Relaxed surfaces of Pd19Au6Pt2O30 (Cmmm)

Miller indices refer to the conventional cell with roughly a = 29.8 Å, b = 9.2 Å, c = 5.3 Å. A slab's termination, or an adsorbate's site, needn't be the most stable one. Unless it was free, the lattice is the bulk crystal's, which may come from another functional.

A (100) slab (6 Au, 30 O, 19 Pd and 2 Pt atoms), relaxed in r2SCAN:
57
Lattice="5.346 0 0 0 9.2039 0 0 0 26.4388" pbc="T T F"
O 1.312 1.531 7.138
O 4.034 1.531 7.138
O 1.322 4.602 7.143
O 4.024 4.602 7.143
O 1.312 7.673 7.138
O 4.034 7.673 7.138
Au 0 0 7.21
Au 0 3.064 7.211
Au 0 6.14 7.211
Pd 2.673 1.54 8.609
Pt 2.673 4.602 8.605
Pd 2.673 7.664 8.609
O 1.344 4.602 10.146
O 4.002 4.602 10.146
Pd 0 0 10.189
O 1.336 1.532 10.158
O 4.01 1.532 10.158
Pd 0 3.063 10.182
Pd 0 6.141 10.182
O 1.336 7.672 10.158
O 4.01 7.672 10.158
Pd 2.673 1.534 11.686
Pd 2.673 4.602 11.689
Pd 2.673 7.67 11.686
Pd 0 0 13.219
O 1.336 1.534 13.219
O 4.01 1.534 13.219
Pd 0 3.067 13.219
O 1.337 4.602 13.219
O 4.009 4.602 13.219
Pd 0 6.137 13.219
O 1.336 7.669 13.219
O 4.01 7.669 13.219
Pd 2.673 1.534 14.753
Pd 2.673 4.602 14.75
Pd 2.673 7.67 14.753
Pd 0 0 16.25
O 1.336 1.532 16.28
O 4.01 1.532 16.28
Pd 0 3.063 16.257
O 1.344 4.602 16.293
O 4.002 4.602 16.293
Pd 0 6.141 16.257
O 1.336 7.672 16.28
O 4.01 7.672 16.28
Pd 2.673 1.54 17.829
Pt 2.673 4.602 17.833
Pd 2.673 7.664 17.829
Au 0 0 19.228
Au 0 3.064 19.228
Au 0 6.14 19.228
O 1.312 1.531 19.301
O 4.034 1.531 19.301
O 1.322 4.602 19.296
O 4.024 4.602 19.296
O 1.312 7.673 19.301
O 4.034 7.673 19.301
